Relaxed structures: AgVF6

One point defect at a time was put into AgVF6: V vacancy; Ag vacancy; H interstitial. The perfect cell has 32 atoms. Its lattice was held, and the atoms relaxed.

A neutral V vacancy in AgVF6 (C2/m), 32-atom cell, spin-polarized, relaxed in PBEsol:
{"group": "C2/m", "cell": {"a": 11.092, "b": 11.709, "c": 9.551, "beta": 124.89}, "sites": [["Ag", "4f", 0.25, 0.25, 0.5], ["Ag", "4i", 0.2355, 0, 0.0101], ["F", "4i", 0.0531, 0, 0.7845], ["F", "4i", 0.0687, 0.5, 0.7245], ["F", "8j", 0.0493, 0.2588, 0.2154], ["F", "8j", 0.1308, 0.3697, 0.0464], ["F", "8j", 0.1313, 0.3928, 0.544], ["F", "8j", 0.1385, 0.1552, 0.0664], ["F", "8j", 0.1652, 0.1437, 0.5685], ["V", "2d", 0, 0.5, 0.5], ["V", "4g", 0, 0.2622, 0]]}

A neutral Ag vacancy in AgVF6 (C2/m), 32-atom cell, spin-polarized, relaxed in PBEsol:
{"group": "C2/m", "cell": {"a": 11.092, "b": 11.709, "c": 9.551, "beta": 124.89}, "sites": [["Ag", "2b", 0, 0.5, 0], ["Ag", "4h", 0, 0.2502, 0.5], ["F", "4i", 0.2039, 0.5, 0.2892], ["F", "4i", 0.2088, 0, 0.2916], ["F", "8j", 0.1123, 0.3916, 0.4378], ["F", "8j", 0.1159, 0.1085, 0.4418], ["F", "8j", 0.1195, 0.1469, 0.9555], ["F", "8j", 0.12, 0.3611, 0.9579], ["F", "8j", 0.184, 0.2512, 0.7762], ["V", "4e", 0.25, 0.25, 0], ["V", "4i", 0.2497, 0, 0.4955]]}

A neutral H interstitial in AgVF6 (C2/m), 32-atom cell, spin-polarized, relaxed in PBEsol:
33
Lattice="3.1931 5.8546 -4.5344 3.1931 -5.8546 -4.5344 -9.5513 0 -0.0433" pbc="T T T"
F -0.095 -1.252 -7.754
F -0.095 1.252 -7.754
F -2.35 0 -6.856
F -2.878 -3.019 -6.482
V -0.099 0 -6.461
F -2.878 3.019 -6.482
H -3.128 0 -6.291
F 1.631 0 -6.208
F -4.667 -1.364 -5.912
F -4.667 1.364 -5.912
F -5.049 -3.914 -5.605
F -5.049 3.914 -5.605
F -0.304 -4.587 -5.531
F -0.304 4.587 -5.531
F -0.532 -1.27 -5.3
F -0.532 1.27 -5.3
Ag -6.15 0 -4.614
Ag -1.785 -3.133 -4.352
Ag -1.785 3.133 -4.352
F 2.204 -4.081 -3.764
F 2.204 4.081 -3.764
F 1.912 -1.584 -3.485
F -3.007 -1.271 -3.49
F -3.007 1.271 -3.49
F 1.912 1.584 -3.485
F 0.018 -3.207 -2.78
F 0.018 3.207 -2.78
F -5.007 0 -2.599
V -7.787 -3.002 -2.453
V -7.787 3.002 -2.453
V -3.244 0 -2.235
F -1.479 0 -1.921
Ag 0.226 0 -0.32
